Relaxed structures: Fd-3m Mg2GeO4(110) on Fd-3m ZnRh2O4(110)

1 cell of Mg2GeO4(110) on 1 of ZnRh2O4(110), with [1-10] along [1-10]; the film is strained by +3.5% and +3.5% in the plane and −1.5% along its normal. The learned potential PET-MAD placed the film on the substrate, for up to three pairs of terminations. DFT then relaxed up to 6 Å on each side of the interface, with the rest of the substrate held and the rest of the film rigid, and the same atoms of each slab alone.

The interface (14 Ge, 28 Mg, 120 O, 32 Rh and 16 Zn atoms), relaxed in r2SCAN+rVV10:
210
Lattice="6.0143 0 0 0 8.5055 0 0 0 57.6" pbc="T T F"
Rh 6.014 3.13 6.623
O 0.002 1.215 6.835
O 3.007 1.213 6.941
Rh 1.532 1.063 8.137
Rh 4.483 1.061 8.136
O 1.361 3.161 8.164
O 4.654 3.16 8.162
O 1.627 7.588 8.28
O 4.389 7.587 8.279
Zn 3.008 4.035 8.539
Zn 0.002 6.809 8.715
O 3.008 0.99 9.591
O 0.003 1.149 9.576
Rh 0.001 3.187 9.691
Rh 3.008 7.467 9.703
O 3.007 5.412 9.848
O 6.013 5.239 9.852
Zn 0.002 0.042 11.214
Zn 3.008 2.091 11.222
O 1.38 3.263 11.202
O 4.635 3.265 11.202
Rh 1.502 5.316 11.236
Rh 4.512 5.318 11.235
O 1.606 7.358 11.229
O 4.408 7.358 11.232
O 0 5.234 12.607
O 3.007 5.398 12.607
Rh 0 3.19 12.723
Rh 3.007 7.442 12.723
O 3.007 0.981 12.839
O 0 1.145 12.839
Rh 1.504 1.063 14.227
Rh 4.511 1.063 14.227
O 1.388 3.107 14.227
O 4.627 3.107 14.227
Zn 3.007 4.253 14.227
Zn 0 6.379 14.227
O 1.62 7.524 14.227
O 4.395 7.524 14.227
O 3.007 0.981 15.615
O 0 1.145 15.615
Rh 0 3.19 15.731
Rh 3.007 7.442 15.731
O 0 5.234 15.847
O 3.007 5.398 15.847
Zn 0 0 17.234
Zn 3.007 2.126 17.234
O 1.388 3.272 17.234
O 4.627 3.272 17.234
Rh 1.504 5.316 17.234
Rh 4.511 5.316 17.234
O 1.62 7.36 17.234
O 4.395 7.36 17.234
O 0 5.234 18.622
O 3.007 5.398 18.622
Rh 0 3.19 18.738
Rh 3.007 7.442 18.738
O 3.007 0.981 18.854
O 0 1.145 18.854
Rh 1.504 1.063 20.241
Rh 4.511 1.063 20.241
O 1.388 3.107 20.241
O 4.627 3.107 20.241
Zn 3.007 4.253 20.241
Zn 0 6.379 20.241
O 1.62 7.524 20.241
O 4.395 7.524 20.241
O 3.007 0.981 21.629
O 0 1.145 21.629
Rh 0 3.19 21.745
Rh 3.007 7.442 21.745
O 0 5.234 21.861
O 3.007 5.398 21.861
Zn 0 0 23.248
Zn 3.007 2.126 23.248
O 1.388 3.272 23.248
O 4.627 3.272 23.248
Rh 1.504 5.316 23.248
Rh 4.511 5.316 23.248
O 1.62 7.36 23.248
O 4.395 7.36 23.248
O 0 5.234 24.636
O 3.007 5.398 24.636
Rh 0 3.19 24.752
Rh 3.007 7.442 24.752
O 3.007 0.981 24.868
O 0 1.145 24.868
Rh 1.505 1.065 26.241
Rh 4.509 1.065 26.241
O 1.396 3.11 26.244
O 4.618 3.11 26.244
Zn 3.007 4.259 26.27
Zn 0 6.374 26.256
O 1.619 7.518 26.26
O 4.396 7.518 26.26
O 3.007 0.974 27.609
O 0 1.162 27.61
Rh 0 3.201 27.757
Rh 3.007 7.449 27.768
O 0 5.237 27.928
O 3.007 5.419 27.919
Zn 3.007 2.237 29.104
O 1.387 3.298 29.222
O 4.628 3.298 29.222
Zn 0 8.487 29.158
Rh 1.497 5.322 29.298
Rh 4.517 5.322 29.298
O 1.637 7.39 29.279
O 4.377 7.39 29.279
Mg 0 2.976 30.697
O 3.007 5.569 30.747
O 0 0.981 30.81
O 3.007 1.191 30.782
O 0 5.134 30.76
Rh 3.007 7.626 30.763
Ge 0 0.007 32.239
Ge 3.007 2.189 32.242
O 1.535 3.212 32.197
O 4.479 3.212 32.197
Mg 1.49 5.317 32.203
Mg 4.524 5.317 32.203
O 1.475 7.461 32.219
O 4.539 7.461 32.219
O 3.007 1.063 33.642
Mg 0 3.223 33.61
O 3.007 5.334 33.633
O 0 5.351 33.64
Mg 3.007 7.444 33.622
O 0 1.099 33.653
Mg 1.507 1.088 35.066
Mg 4.508 1.088 35.066
O 1.528 3.226 35.061
O 4.487 3.226 35.062
Ge 3.008 4.258 35.066
Ge 0 6.42 35.074
O 1.479 7.452 35.062
O 4.536 7.452 35.062
O 0.001 1.071 36.483
O 3.006 1.1 36.481
Mg 0 3.212 36.496
O 3.008 5.323 36.51
O 0 5.352 36.509
Mg 3.007 7.464 36.495
Ge 0.001 0.007 37.928
Ge 3.007 2.163 37.927
O 1.514 3.184 37.928
O 4.501 3.184 37.928
Mg 1.504 5.337 37.927
Mg 4.511 5.339 37.927
O 1.494 7.49 37.926
O 4.521 7.493 37.927
O 3.008 5.324 39.345
O -0.001 5.353 39.344
O 0.001 1.071 39.373
O 3.007 1.099 39.372
Mg -0.001 3.212 39.358
Mg 3.007 7.464 39.359
Mg 1.504 1.086 40.789
Mg 4.511 1.084 40.789
O 1.514 3.24 40.789
O 4.501 3.237 40.789
Ge 3.008 4.26 40.79
Ge 0 6.416 40.789
O 1.493 7.437 40.79
O 4.521 7.437 40.79
O 0.001 1.071 42.208
O 3.006 1.1 42.206
Mg 0 3.212 42.222
O 3.008 5.323 42.235
O 0 5.352 42.234
Mg 3.007 7.464 42.22
Ge 0.001 0.007 43.653
Ge 3.007 2.163 43.652
O 1.514 3.184 43.653
O 4.501 3.184 43.653
Mg 1.504 5.337 43.652
Mg 4.511 5.339 43.652
O 1.494 7.49 43.651
O 4.521 7.493 43.652
O 0.001 1.071 45.098
O 3.007 1.099 45.097
Mg -0.001 3.212 45.083
O 3.008 5.324 45.07
O -0.001 5.353 45.069
Mg 3.007 7.464 45.084
Mg 1.5 1.086 46.542
Mg 4.519 1.074 46.54
O 1.516 3.187 46.529
O 4.484 3.197 46.514
Ge 2.998 4.203 46.454
Ge 0 6.482 46.453
O 1.494 7.486 46.523
O 4.528 7.48 46.509
O 2.962 5.339 47.833
O 6.005 5.284 47.792
O 0.001 1.045 47.972
O 3.042 1.179 48.058
Mg 0.001 3.118 48.062
Mg 2.935 7.631 48.198
Mg 1.46 5.363 49.032
Mg 4.495 5.359 48.98
O 4.525 7.245 49.329
O 4.503 3.447 49.394
O 1.331 7.274 49.37
Ge 5.915 8.342 49.391
Ge 3.128 2.341 49.459
O 1.515 3.416 49.481
O 5.734 0.842 50.75
O 2.788 1.668 50.985
Mg 0.97 2.158 50.983

The strained slab of Fd-3m Mg2GeO4(110) alone (14 Ge, 28 Mg and 56 O atoms), relaxed in r2SCAN+rVV10:
98
Lattice="6.0143 0 0 0 8.5055 0 0 0 33.6" pbc="T T F"
O 3.223 1.669 6.604
Mg 5.048 2.166 6.611
O 0.275 0.833 6.826
Ge 2.883 2.338 8.133
O 4.498 3.42 8.118
O 1.512 3.451 8.196
O 4.679 7.279 8.219
Ge 0.098 8.347 8.2
O 1.489 7.249 8.261
Mg 1.52 5.363 8.614
Mg 4.552 5.367 8.56
Mg 3.078 7.633 9.397
O 2.974 1.181 9.534
Mg 0.001 3.128 9.538
O 0.001 1.052 9.613
O 0.008 5.291 9.8
O 3.052 5.343 9.761
Mg 1.496 1.078 11.055
Mg 4.516 1.09 11.051
O 1.533 3.202 11.073
O 4.499 3.192 11.06
Ge 3.019 4.206 11.141
Ge 0.001 6.487 11.141
O 1.487 7.483 11.079
O 4.523 7.49 11.065
O 0.002 1.075 12.495
O 3.008 1.104 12.494
Mg 0.001 3.216 12.509
O 3.009 5.327 12.523
O 0.001 5.356 12.522
Mg 3.008 7.468 12.508
Ge 0.002 0.011 13.94
Ge 3.008 2.167 13.939
O 1.515 3.188 13.94
O 4.502 3.189 13.94
Mg 1.505 5.341 13.939
Mg 4.512 5.343 13.94
O 1.495 7.494 13.939
O 4.522 7.497 13.939
O 0.002 1.075 15.385
O 3.008 1.103 15.384
Mg 0 3.216 15.37
O 3.009 5.328 15.358
O 0 5.357 15.357
Mg 3.008 7.468 15.372
Mg 1.505 1.09 16.802
Mg 4.512 1.088 16.802
O 1.515 3.244 16.802
O 4.502 3.242 16.802
Ge 3.009 4.264 16.803
Ge 0.001 6.42 16.802
O 1.494 7.441 16.803
O 4.522 7.441 16.803
O 0.002 1.075 18.22
O 3.008 1.104 18.219
Mg 0.001 3.216 18.234
O 3.009 5.327 18.248
O 0.001 5.356 18.247
Mg 3.008 7.468 18.233
Ge 0.002 0.011 19.665
Ge 3.008 2.167 19.664
O 1.515 3.188 19.665
O 4.502 3.189 19.665
Mg 1.505 5.341 19.664
Mg 4.512 5.343 19.665
O 1.495 7.494 19.664
O 4.522 7.497 19.664
O 0.002 1.075 21.11
O 3.008 1.103 21.11
Mg 0 3.216 21.095
O 3.009 5.328 21.083
O 0 5.357 21.082
Mg 3.008 7.468 21.097
O 1.517 3.191 22.541
O 4.484 3.201 22.527
Ge 2.999 4.207 22.466
Ge 0.001 6.486 22.466
O 1.495 7.49 22.536
O 4.529 7.484 22.521
Mg 1.501 1.09 22.555
Mg 4.52 1.078 22.553
O 2.963 5.343 23.846
O 6.006 5.288 23.805
O 0.002 1.049 23.985
O 3.043 1.184 24.07
Mg 0.002 3.122 24.075
Mg 2.936 7.636 24.211
Mg 1.461 5.367 25.044
Mg 4.496 5.363 24.992
O 4.526 7.25 25.342
O 4.503 3.452 25.407
O 1.331 7.278 25.383
Ge 5.916 8.346 25.404
Ge 3.129 2.345 25.471
O 1.516 3.421 25.494
O 5.735 0.846 26.762
O 2.788 1.673 26.998
Mg 0.971 2.162 26.995

The interface (14 Ge, 28 Mg, 120 O, 32 Rh and 16 Zn atoms), relaxed in r2SCAN+rVV10:
210
Lattice="6.0143 0 0 0 8.5055 0 0 0 57.6" pbc="T T F"
O 6.001 5.27 6.745
Rh 0 3.436 6.908
O 0.004 1.305 7.041
Zn 0.004 6.482 8.209
Rh 1.523 1.046 8.304
Rh 4.495 1.043 8.304
O 1.389 3.115 8.299
O 4.625 3.114 8.3
O 1.591 7.599 8.397
O 4.428 7.6 8.398
Zn 3.007 4.084 8.623
O 3.01 0.962 9.712
O 6.012 1.179 9.724
Rh 0.001 3.191 9.831
Rh 3.009 7.446 9.775
O 6.014 5.229 9.945
O 3.007 5.417 9.945
Zn 3.01 2.094 11.335
O 1.388 3.271 11.311
O 4.628 3.273 11.312
Rh 1.497 5.324 11.325
Rh 4.517 5.325 11.326
O 1.62 7.358 11.324
O 4.393 7.358 11.327
Zn 0 8.476 11.313
O 0 5.234 12.707
O 3.007 5.398 12.707
Rh 0 3.19 12.823
Rh 3.007 7.442 12.823
O 3.007 0.981 12.939
O 0 1.145 12.939
Rh 1.504 1.063 14.326
Rh 4.511 1.063 14.326
O 1.388 3.107 14.326
O 4.627 3.107 14.326
Zn 3.007 4.253 14.326
Zn 0 6.379 14.326
O 1.62 7.524 14.326
O 4.395 7.524 14.326
O 3.007 0.981 15.714
O 0 1.145 15.714
Rh 0 3.19 15.83
Rh 3.007 7.442 15.83
O 0 5.234 15.946
O 3.007 5.398 15.946
Zn 0 0 17.334
Zn 3.007 2.126 17.334
O 1.388 3.272 17.334
O 4.627 3.272 17.334
Rh 1.504 5.316 17.334
Rh 4.511 5.316 17.334
O 1.62 7.36 17.334
O 4.395 7.36 17.334
O 0 5.234 18.721
O 3.007 5.398 18.721
Rh 0 3.19 18.837
Rh 3.007 7.442 18.837
O 3.007 0.981 18.953
O 0 1.145 18.953
Rh 1.504 1.063 20.341
Rh 4.511 1.063 20.341
O 1.388 3.107 20.341
O 4.627 3.107 20.341
Zn 3.007 4.253 20.341
Zn 0 6.379 20.341
O 1.62 7.524 20.341
O 4.395 7.524 20.341
O 3.007 0.981 21.728
O 0 1.145 21.728
Rh 0 3.19 21.844
Rh 3.007 7.442 21.844
O 0 5.234 21.96
O 3.007 5.398 21.96
Zn 0 0 23.348
Zn 3.007 2.126 23.348
O 1.388 3.272 23.348
O 4.627 3.272 23.348
Rh 1.504 5.316 23.348
Rh 4.511 5.316 23.348
O 1.62 7.36 23.348
O 4.395 7.36 23.348
O 0 5.234 24.735
O 3.007 5.398 24.735
Rh 0 3.19 24.852
Rh 3.007 7.442 24.852
O 3.007 0.981 24.968
O 0 1.145 24.968
Rh 1.505 1.065 26.34
Rh 4.509 1.065 26.34
O 1.396 3.11 26.344
O 4.618 3.11 26.344
Zn 3.007 4.259 26.369
Zn 0 6.374 26.355
O 1.618 7.518 26.359
O 4.395 7.518 26.36
O 3.007 0.974 27.709
O 0 1.162 27.71
Rh 6.014 3.201 27.857
Rh 3.007 7.449 27.867
O 6.013 5.237 28.027
O 3.006 5.418 28.019
Zn 3.006 2.237 29.204
O 1.386 3.298 29.321
O 4.627 3.298 29.321
Zn 6.014 8.487 29.258
Rh 1.496 5.322 29.397
Rh 4.516 5.322 29.397
O 1.636 7.39 29.378
O 4.376 7.39 29.379
Mg 6.013 2.975 30.797
O 3.006 5.569 30.847
O 6.013 0.98 30.909
O 3.006 1.191 30.881
O 6.013 5.133 30.859
Rh 3.006 7.626 30.863
Ge 6.013 0.007 32.339
Ge 3.006 2.188 32.342
O 1.534 3.212 32.297
O 4.478 3.212 32.296
Mg 1.489 5.316 32.303
Mg 4.523 5.316 32.303
O 1.474 7.461 32.319
O 4.537 7.461 32.319
O 3.006 1.062 33.741
Mg 6.013 3.223 33.709
O 3.006 5.333 33.732
O 6.013 5.351 33.739
Mg 3.006 7.444 33.722
O 6.013 1.098 33.753
Mg 1.505 1.087 35.165
Mg 4.506 1.087 35.166
O 1.526 3.226 35.161
O 4.485 3.225 35.161
Ge 3.006 4.258 35.165
Ge 6.012 6.42 35.173
O 1.477 7.452 35.161
O 4.534 7.452 35.161
O 3.005 1.099 36.581
O 6.014 1.071 36.582
Mg 6.013 3.211 36.596
O 3.006 5.323 36.609
O 6.012 5.351 36.609
Mg 3.005 7.464 36.595
Ge 6.014 0.006 38.027
Ge 3.005 2.162 38.026
O 1.512 3.183 38.027
O 4.499 3.184 38.027
Mg 1.502 5.337 38.026
Mg 4.509 5.338 38.026
O 1.492 7.49 38.026
O 4.519 7.492 38.026
O 3.006 5.323 39.444
O 6.012 5.352 39.444
O 3.005 1.098 39.471
O 6.013 1.07 39.472
Mg 6.012 3.211 39.457
Mg 3.006 7.464 39.459
Mg 1.502 1.086 40.889
Mg 4.51 1.084 40.889
O 1.512 3.239 40.889
O 4.499 3.237 40.888
Ge 3.006 4.259 40.889
Ge 6.013 6.415 40.889
O 1.492 7.437 40.889
O 4.519 7.436 40.89
O 3.005 1.099 42.306
O 6.014 1.071 42.307
Mg 6.013 3.211 42.321
O 3.006 5.323 42.334
O 6.012 5.351 42.334
Mg 3.005 7.464 42.32
Ge 6.014 0.006 43.752
Ge 3.005 2.162 43.751
O 1.512 3.183 43.752
O 4.499 3.184 43.752
Mg 1.502 5.337 43.751
Mg 4.509 5.338 43.752
O 1.492 7.49 43.751
O 4.519 7.492 43.751
O 3.005 1.098 45.196
O 6.013 1.07 45.197
Mg 6.012 3.211 45.182
O 3.006 5.323 45.169
O 6.012 5.352 45.169
Mg 3.006 7.464 45.184
Mg 1.463 1.016 46.6
Mg 4.548 1.015 46.6
Ge 3.004 4.321 46.636
Ge 6.012 6.441 46.6
O 1.493 7.44 46.597
O 4.517 7.44 46.599
O 1.569 3.221 46.666
O 4.44 3.219 46.668
O 3.005 1.026 47.998
O 6.013 1.137 48.022
Mg 6.011 3.235 48.039
O 6.011 5.304 47.959
O 3.005 5.3 48.163
Mg 3.006 7.467 48.236
Ge 3.01 2.4 49.027
O 1.415 7.443 49.431
O 4.594 7.444 49.433
O 1.574 3.19 49.509
O 4.443 3.193 49.509
Mg 1.338 5.462 49.488
Mg 4.677 5.464 49.493
Ge 6.013 8.504 49.527
O 0.002 4.859 50.747
Mg 0.002 2.96 50.839
O 6.013 1.072 50.863

The strained slab of Fd-3m Mg2GeO4(110) alone (14 Ge, 28 Mg and 56 O atoms), relaxed in r2SCAN+rVV10:
98
Lattice="6.0143 0 0 0 8.5055 0 0 0 33.6" pbc="T T F"
O 6.013 1.074 6.817
Mg 6.014 2.966 6.835
O 6.014 4.87 6.944
Ge 6.013 0.008 8.161
O 1.575 3.187 8.182
O 4.437 3.187 8.182
Mg 1.336 5.474 8.192
Mg 4.676 5.474 8.191
O 1.418 7.454 8.256
O 4.593 7.454 8.256
Ge 3.006 2.393 8.657
O 3.006 5.307 9.533
Mg 3.006 7.47 9.458
Mg 6.013 3.236 9.637
O 3.006 1.027 9.698
O 6.013 1.138 9.67
O 6.013 5.312 9.727
O 1.565 3.228 11.027
O 4.446 3.227 11.027
Mg 1.465 1.023 11.089
Mg 4.546 1.022 11.09
Ge 3.005 4.322 11.055
Ge 6.012 6.444 11.09
O 1.491 7.443 11.091
O 4.519 7.443 11.091
O 3.005 1.103 12.491
O 6.013 1.075 12.492
Mg 6.013 3.215 12.506
O 3.006 5.327 12.52
O 6.012 5.355 12.519
Mg 3.005 7.468 12.505
Ge 6.013 0.01 13.937
Ge 3.005 2.166 13.936
O 1.512 3.187 13.937
O 4.499 3.188 13.937
Mg 1.502 5.34 13.936
Mg 4.509 5.342 13.937
O 1.492 7.494 13.936
O 4.519 7.496 13.936
O 3.005 1.102 15.381
O 6.013 1.074 15.382
Mg 6.012 3.215 15.367
O 3.006 5.327 15.355
O 6.012 5.356 15.354
Mg 3.005 7.468 15.369
Mg 1.502 1.089 16.799
Mg 4.509 1.088 16.799
O 1.512 3.243 16.799
O 4.499 3.241 16.798
Ge 3.006 4.263 16.8
Ge 6.012 6.419 16.799
O 1.491 7.441 16.8
O 4.519 7.44 16.8
O 3.005 1.103 18.216
O 6.013 1.075 18.217
Mg 6.013 3.215 18.231
O 3.006 5.327 18.245
O 6.012 5.355 18.244
Mg 3.005 7.468 18.23
Ge 6.013 0.01 19.662
Ge 3.005 2.166 19.661
O 1.512 3.187 19.662
O 4.499 3.188 19.662
Mg 1.502 5.34 19.661
Mg 4.509 5.342 19.662
O 1.492 7.494 19.661
O 4.519 7.496 19.661
O 3.005 1.102 21.106
O 6.013 1.074 21.107
Mg 6.012 3.215 21.092
O 3.006 5.327 21.08
O 6.012 5.356 21.079
Mg 3.005 7.468 21.094
Mg 1.463 1.02 22.511
Mg 4.547 1.019 22.51
Ge 3.004 4.324 22.546
Ge 6.011 6.445 22.511
O 1.493 7.444 22.507
O 4.517 7.444 22.509
O 1.569 3.225 22.576
O 4.439 3.223 22.578
O 3.005 1.03 23.909
O 6.012 1.14 23.932
Mg 6.011 3.239 23.949
O 6.011 5.308 23.869
O 3.005 5.303 24.073
Mg 3.006 7.471 24.146
Ge 3.01 2.404 24.937
O 1.415 7.447 25.341
O 4.594 7.448 25.343
Ge 6.012 0.002 25.437
O 1.574 3.194 25.419
O 4.442 3.197 25.419
Mg 1.337 5.466 25.398
Mg 4.677 5.468 25.403
Mg 0.002 2.963 26.749
O 0.002 4.863 26.657
O 6.013 1.076 26.773

The interface (14 Ge, 28 Mg, 120 O, 32 Rh and 16 Zn atoms), relaxed in r2SCAN+rVV10:
210
Lattice="6.0143 0 0 0 8.5055 0 0 0 57.6" pbc="T T F"
O 1.12 3.341 6.734
O 1.909 7.204 6.827
Rh 1.469 5.368 6.912
Zn 2.135 1.981 7.302
O 2.953 5.316 8.196
O 5.998 5.281 8.172
Rh 5.927 3.287 8.349
Rh 3.035 7.325 8.335
O 3.023 0.884 8.443
O 0.001 1.239 8.484
Rh 4.524 1.067 9.845
O 1.301 3.102 9.797
Zn 2.966 4.286 9.834
Zn 0.025 6.369 9.791
O 1.689 7.536 9.827
Rh 1.486 1.058 9.858
O 4.57 3.123 9.882
O 4.446 7.528 9.873
O 3.019 0.962 11.249
O 5.997 1.158 11.224
Rh 3.029 7.439 11.349
Rh 5.993 3.196 11.352
O 0.002 5.237 11.458
O 3.004 5.393 11.466
Zn 0 0 12.848
Zn 3.007 2.126 12.848
O 1.388 3.272 12.848
O 4.627 3.272 12.848
Rh 1.504 5.316 12.848
Rh 4.511 5.316 12.848
O 1.62 7.36 12.848
O 4.395 7.36 12.848
O 0 5.234 14.236
O 3.007 5.398 14.236
Rh 0 3.19 14.352
Rh 3.007 7.442 14.352
O 3.007 0.981 14.468
O 0 1.145 14.468
Rh 1.504 1.063 15.855
Rh 4.511 1.063 15.855
O 1.388 3.107 15.855
O 4.627 3.107 15.855
Zn 3.007 4.253 15.855
Zn 0 6.379 15.855
O 1.62 7.524 15.855
O 4.395 7.524 15.855
O 3.007 0.981 17.243
O 0 1.145 17.243
Rh 0 3.19 17.359
Rh 3.007 7.442 17.359
O 0 5.234 17.475
O 3.007 5.398 17.475
Zn 0 0 18.863
Zn 3.007 2.126 18.863
O 1.388 3.272 18.863
O 4.627 3.272 18.863
Rh 1.504 5.316 18.863
Rh 4.511 5.316 18.863
O 1.62 7.36 18.863
O 4.395 7.36 18.863
O 0 5.234 20.25
O 3.007 5.398 20.25
Rh 0 3.19 20.366
Rh 3.007 7.442 20.366
O 3.007 0.981 20.482
O 0 1.145 20.482
Rh 1.504 1.063 21.87
Rh 4.511 1.063 21.87
O 1.388 3.107 21.87
O 4.627 3.107 21.87
Zn 3.007 4.253 21.87
Zn 0 6.379 21.87
O 1.62 7.524 21.87
O 4.395 7.524 21.87
O 3.007 0.981 23.257
O 0 1.145 23.257
Rh 0 3.19 23.373
Rh 3.007 7.442 23.373
O 0 5.234 23.489
O 3.007 5.398 23.489
Zn 0 0 24.877
Zn 3.007 2.126 24.877
O 1.388 3.272 24.877
O 4.627 3.272 24.877
Rh 1.504 5.316 24.877
Rh 4.511 5.316 24.877
O 1.62 7.36 24.877
O 4.395 7.36 24.877
O 0.003 5.214 26.21
O 3.001 5.403 26.27
Rh 6.012 3.194 26.387
Rh 3.005 7.447 26.386
O 3.03 0.987 26.495
O 5.977 1.164 26.487
Rh 1.506 1.096 27.842
Zn 5.941 6.222 27.776
Rh 4.494 1.123 27.906
O 1.386 3.132 27.89
O 4.651 3.156 27.9
O 1.564 7.504 27.915
O 4.396 7.557 27.946
Zn 3.018 4.287 28.027
O 2.942 1 29.241
O 0.069 1.149 29.279
Rh 2.962 7.461 29.413
Rh 0.029 3.307 29.454
O 5.968 5.38 29.502
O 3.086 5.488 29.522
Zn 5.981 7.69 29.778
Mg 1.63 1.185 30.808
O 4.632 3.521 30.908
Rh 4.511 5.489 30.874
O 1.54 7.563 30.908
O 4.415 7.635 30.906
O 1.409 3.11 30.958
Mg 2.993 3.342 32.136
O 5.985 1.119 32.278
O 3.034 1.205 32.293
O 2.99 5.444 32.333
Ge 1.523 6.46 32.344
Ge 4.486 0.2 32.392
Mg 0.019 3.306 32.351
O 0.044 5.48 32.355
Mg 1.512 1.226 33.721
O 4.504 3.304 33.739
Mg 4.509 5.402 33.739
O 4.497 7.55 33.746
O 1.52 7.582 33.733
O 1.522 3.33 33.756
O 3.033 1.195 35.164
O 5.988 1.201 35.157
Ge 4.506 2.242 35.172
Ge 1.509 4.396 35.179
O 0.028 5.435 35.173
O 2.985 5.438 35.172
Mg 0.003 7.568 35.169
Mg 3.006 7.567 35.182
Mg 1.505 1.19 36.604
O 1.504 3.33 36.617
O 4.512 3.302 36.618
Mg 4.511 5.443 36.603
O 1.506 7.555 36.59
O 4.511 7.584 36.589
Ge 4.512 0.141 38.035
O 3.018 1.162 38.035
O 6.005 1.163 38.035
Mg 0.001 3.317 38.035
Mg 3.009 3.316 38.035
O 0.011 5.471 38.035
O 2.998 5.469 38.034
Ge 1.505 6.491 38.035
Mg 1.504 1.19 39.466
O 1.504 3.331 39.452
O 4.513 3.302 39.453
Mg 4.512 5.443 39.467
O 1.505 7.555 39.48
O 4.511 7.583 39.48
O 3.018 1.218 40.897
O 6.005 1.216 40.897
Ge 4.513 2.238 40.898
Ge 1.504 4.394 40.897
O 0.011 5.415 40.898
O 2.998 5.416 40.898
Mg 0.001 7.568 40.897
Mg 3.008 7.57 40.897
Mg 1.505 1.19 42.329
O 1.504 3.33 42.342
O 4.512 3.302 42.343
Mg 4.511 5.443 42.328
O 1.506 7.555 42.315
O 4.511 7.584 42.314
Ge 4.512 0.141 43.76
O 3.018 1.162 43.76
O 6.005 1.163 43.76
Mg 0.001 3.317 43.76
Mg 3.009 3.316 43.76
O 0.011 5.471 43.76
O 2.998 5.469 43.759
Ge 1.505 6.491 43.76
Mg 1.504 1.19 45.191
O 1.504 3.331 45.177
O 4.513 3.302 45.178
Mg 4.512 5.443 45.192
O 1.505 7.555 45.205
O 4.511 7.583 45.205
Ge 4.511 2.3 46.644
Ge 1.504 4.42 46.609
O 0.009 5.42 46.607
O 2.999 5.419 46.605
Mg 0.039 7.5 46.608
Mg 2.97 7.501 46.609
O 3.075 1.2 46.675
O 5.946 1.199 46.676
Mg 1.503 1.214 48.047
O 1.503 3.283 47.967
O 4.511 7.511 48.007
O 1.504 7.621 48.03
O 4.511 3.279 48.172
Mg 4.512 5.446 48.245
Ge 4.516 0.379 49.035
O 0.086 5.423 49.441
O 2.921 5.423 49.439
O 3.08 1.169 49.517
O 5.949 1.172 49.517
Mg 0.169 3.443 49.501
Mg 2.844 3.442 49.496
Ge 1.504 6.483 49.535
Mg 1.509 0.939 50.847
O 1.508 2.838 50.755
O 1.505 7.557 50.872
